Relaxed structures: I41/amd SrCu2O2(100) on R-3m LiCoO2(0001)

1 cell of SrCu2O2(100) on 8 of LiCoO2(0001), with [010] along [1-210]; the film is strained by +3.5% and −1.2% in the plane and +0.0% along its normal. The learned potential PET-MAD placed the film on the substrate, for up to three pairs of terminations. DFT then relaxed up to 6 Å on each side of the interface, with the rest of the substrate held and the rest of the film rigid, and the same atoms of each slab alone.

The interface (32 Co, 28 Cu, 32 Li, 92 O and 14 Sr atoms), relaxed in r2SCAN+rVV10:
198
Lattice="-5.6061 0 0 0 -9.7101 0 0 0 50.4" pbc="T T F"
Li -4.248 -8.926 6.885
Li -0.043 -6.499 6.885
Li -1.445 -4.071 6.885
Li -2.846 -1.644 6.885
O -5.594 -9.704 7.828
O -4.223 -7.295 7.767
O -1.389 -7.276 7.828
O -0.018 -4.867 7.767
O -2.791 -4.849 7.828
O -4.192 -2.421 7.828
O -1.419 -2.439 7.767
O -2.821 -0.012 7.767
Co -2.795 -8.088 8.784
Co -0.008 -8.097 8.832
Co -4.196 -5.661 8.784
Co -1.409 -5.669 8.832
Co -5.598 -3.233 8.784
Co -2.811 -3.242 8.832
Co -4.212 -0.814 8.832
Co -1.393 -0.806 8.784
O -4.19 -8.893 9.831
O -1.417 -8.91 9.816
O -5.591 -6.466 9.831
O -2.818 -6.482 9.816
O -4.22 -4.055 9.816
O -1.387 -4.038 9.831
O -2.788 -1.611 9.831
O -0.015 -1.627 9.816
Li -5.602 -9.709 11.129
Li -4.202 -7.285 11.121
Li -1.397 -7.281 11.129
Li -5.604 -4.857 11.121
Li -2.799 -4.854 11.129
Li -4.2 -2.426 11.129
Li -1.399 -2.43 11.121
Li -2.801 -0.002 11.121
O -2.803 -8.092 12.434
O 0 -8.092 12.434
O -4.205 -5.664 12.434
O -1.401 -5.664 12.434
O -2.803 -3.237 12.434
O 0 -3.237 12.434
O -4.205 -0.809 12.434
O -1.401 -0.809 12.434
Co -4.205 -8.901 13.455
Co -1.401 -8.901 13.455
Co -2.803 -6.473 13.455
Co 0 -6.473 13.455
Co -4.205 -4.046 13.455
Co -1.401 -4.046 13.455
Co -2.803 -1.618 13.455
Co 0 -1.618 13.455
O -4.205 -7.283 14.476
O -1.401 -7.283 14.476
O -2.803 -4.855 14.476
O 0 -4.855 14.476
O -4.205 -2.428 14.476
O -1.401 -2.428 14.476
O -2.803 0 14.476
O 0 0 14.476
Li -2.803 -8.092 15.765
Li 0 -8.092 15.765
Li -4.205 -5.664 15.765
Li -1.401 -5.664 15.765
Li -2.803 -3.237 15.765
Li 0 -3.237 15.765
Li -4.205 -0.809 15.765
Li -1.401 -0.809 15.765
O -4.205 -8.901 17.054
O -1.401 -8.901 17.054
O -2.803 -6.473 17.054
O 0 -6.473 17.054
O -4.205 -4.046 17.054
O -1.401 -4.046 17.054
O -2.803 -1.618 17.054
O 0 -1.618 17.054
Co -4.205 -7.283 18.075
Co -1.401 -7.283 18.075
Co -2.803 -4.855 18.075
Co 0 -4.855 18.075
Co -4.205 -2.428 18.075
Co -1.401 -2.428 18.075
Co -2.803 0 18.075
Co 0 0 18.075
O -2.803 -8.092 19.096
O 0 -8.092 19.096
O -4.205 -5.664 19.096
O -1.401 -5.664 19.096
O -2.803 -3.237 19.096
O 0 -3.237 19.096
O -4.205 -0.809 19.096
O -1.401 -0.809 19.096
Li -4.205 -8.898 20.384
Li -1.402 -8.898 20.376
Li -5.603 -6.471 20.402
Li -2.807 -6.471 20.403
Li -4.205 -4.05 20.396
Li -1.402 -4.048 20.393
Li -5.603 -1.627 20.378
Li -2.807 -1.627 20.378
O -5.606 -9.707 21.661
O -2.805 -9.707 21.661
O -4.205 -7.277 21.709
O -1.402 -7.286 21.706
O -5.605 -4.87 21.706
O -2.805 -4.87 21.706
O -4.205 -2.425 21.674
O -1.402 -2.435 21.653
Co -1.402 -0.815 22.644
Co -2.795 -8.105 22.709
Co -0.01 -8.105 22.709
Co -4.205 -5.657 22.742
Co -1.402 -5.673 22.734
Co -5.602 -3.233 22.697
Co -2.809 -3.233 22.697
Co -4.205 -0.803 22.687
O -4.205 -8.914 23.699
O -1.402 -8.943 23.716
O -4.205 -4.037 23.721
O -1.402 -4.011 23.654
O -5.604 -1.608 23.701
O -2.807 -1.608 23.701
O -2.789 -6.494 23.758
O -0.016 -6.494 23.757
Li -4.205 -7.273 24.618
Li -4.207 -2.532 24.815
Li -1.405 -0.884 24.86
Cu -1.406 -4.369 25.403
Li -4.208 -9.42 25.485
Sr -1.396 -7.603 25.908
O -4.224 -7.685 26.358
O -1.407 -0.36 26.716
Sr -4.207 -5.183 26.783
O -4.21 -2.718 26.819
Cu -2.778 -1.586 26.819
Cu -0.035 -1.586 26.82
O -1.414 -5.338 26.914
Cu -4.213 -8.619 27.929
Cu -1.407 -3.952 28.116
O -4.208 -5.099 29.319
O -4.205 -0.145 29.292
Sr -1.41 -0.124 29.345
Cu -5.601 -6.315 29.381
Cu -2.815 -6.314 29.381
O -1.402 -2.608 29.367
Sr -4.212 -2.616 29.459
O -1.405 -7.46 29.557
Cu -4.209 -8.656 30.679
Cu -1.406 -3.822 30.746
O -4.21 -7.472 32.078
Sr -1.407 -7.489 32.078
Sr -4.21 -5.061 32.078
O -1.406 -5.079 32.078
O -4.21 -2.615 32.078
Cu -2.81 -1.42 32.078
Cu -0.002 -1.417 32.078
O -1.407 -0.225 32.078
Cu -4.21 -8.703 33.432
Cu -1.407 -3.848 33.432
O -1.407 -7.47 34.786
Cu -2.805 -6.272 34.786
Cu -0.007 -6.275 34.787
O -4.21 -5.08 34.786
Sr -4.21 -2.634 34.786
O -1.407 -2.616 34.786
O -4.209 -0.224 34.786
Sr -1.407 -0.206 34.787
Cu -4.21 -8.703 36.14
Cu -1.406 -3.848 36.141
O -4.21 -7.472 37.494
Sr -1.407 -7.489 37.495
Sr -4.21 -5.061 37.495
O -1.406 -5.079 37.494
O -4.21 -2.615 37.494
Cu -2.81 -1.42 37.495
Cu -0.002 -1.417 37.494
O -1.407 -0.225 37.495
Cu -1.4 -3.824 38.806
Cu -4.189 -8.656 38.89
O -1.398 -7.429 40.201
Cu -2.797 -6.228 40.23
Cu -0.004 -6.217 40.23
O -4.197 -5.023 40.215
O -1.391 -2.656 40.185
Sr -4.216 -2.555 40.197
Sr -1.425 -0.185 40.22
O -4.127 -0.109 40.293
Cu -1.414 -4.129 41.349
Cu -4.229 -8.532 41.617
O -4.235 -2.472 42.752
O -1.432 -0.16 42.758
Sr -1.32 -7.469 42.911
O -4.406 -7.279 42.897
Sr -4.193 -4.941 42.886
Cu -2.841 -1.306 42.934
Cu -0.024 -1.309 42.937
O -1.48 -4.995 43.032
Cu -1.428 -3.173 43.527

The strained slab of I41/amd SrCu2O2(100) alone (28 Cu, 28 O and 14 Sr atoms), relaxed in r2SCAN+rVV10:
70
Lattice="-5.6061 0 0 0 -9.7101 0 0 0 30.72" pbc="T T F"
Cu -1.399 -3.209 6.687
O -1.317 -5.029 7.11
Cu -5.594 -1.335 7.201
Cu -2.779 -1.33 7.203
Sr -1.497 -7.488 7.271
O -4.005 -7.288 7.251
Sr -4.243 -4.957 7.271
O -4.183 -2.476 7.367
O -1.381 -0.185 7.368
Cu -4.193 -8.553 8.521
Cu -1.405 -4.192 8.828
O -4.299 -0.135 9.843
O -1.424 -7.448 9.941
Cu -2.824 -6.242 9.907
Cu -0.024 -6.25 9.908
O -4.231 -5.045 9.911
O -1.454 -2.673 9.944
Sr -1.388 -0.211 9.946
Sr -4.196 -2.577 9.96
Cu -4.233 -8.669 11.242
Cu -1.42 -3.826 11.342
O -4.211 -7.489 12.642
Sr -1.408 -7.506 12.642
Sr -4.212 -5.079 12.642
O -1.408 -5.096 12.642
O -4.212 -2.633 12.642
Cu -2.812 -1.437 12.642
Cu -0.004 -1.434 12.642
O -1.409 -0.242 12.642
Cu -4.211 -8.72 13.996
Cu -1.408 -3.865 13.996
O -1.409 -7.488 15.35
Cu -2.807 -6.289 15.35
Cu -0.009 -6.292 15.351
O -4.212 -5.097 15.35
Sr -4.211 -2.651 15.35
O -1.408 -2.634 15.35
O -4.211 -0.241 15.35
Sr -1.409 -0.224 15.351
Cu -4.212 -8.72 16.704
Cu -1.408 -3.865 16.704
O -4.211 -7.489 18.058
Sr -1.408 -7.506 18.059
Sr -4.212 -5.079 18.059
O -1.408 -5.096 18.058
O -4.212 -2.633 18.059
Cu -2.812 -1.437 18.059
Cu -0.004 -1.434 18.058
O -1.409 -0.242 18.059
Cu -1.402 -3.842 19.37
Cu -4.191 -8.673 19.454
O -1.393 -2.674 20.749
O -1.4 -7.446 20.765
Cu -2.799 -6.245 20.794
Cu -0.006 -6.234 20.794
O -4.199 -5.04 20.779
Sr -4.218 -2.573 20.761
Sr -1.427 -0.203 20.784
O -4.128 -0.126 20.857
Cu -1.416 -4.146 21.913
Cu -4.23 -8.549 22.181
O -4.237 -2.489 23.316
O -1.433 -0.177 23.322
Sr -1.322 -7.486 23.475
O -4.407 -7.296 23.461
Sr -4.195 -4.958 23.45
Cu -2.842 -1.323 23.498
Cu -0.026 -1.327 23.501
O -1.482 -5.012 23.596
Cu -1.429 -3.19 24.091
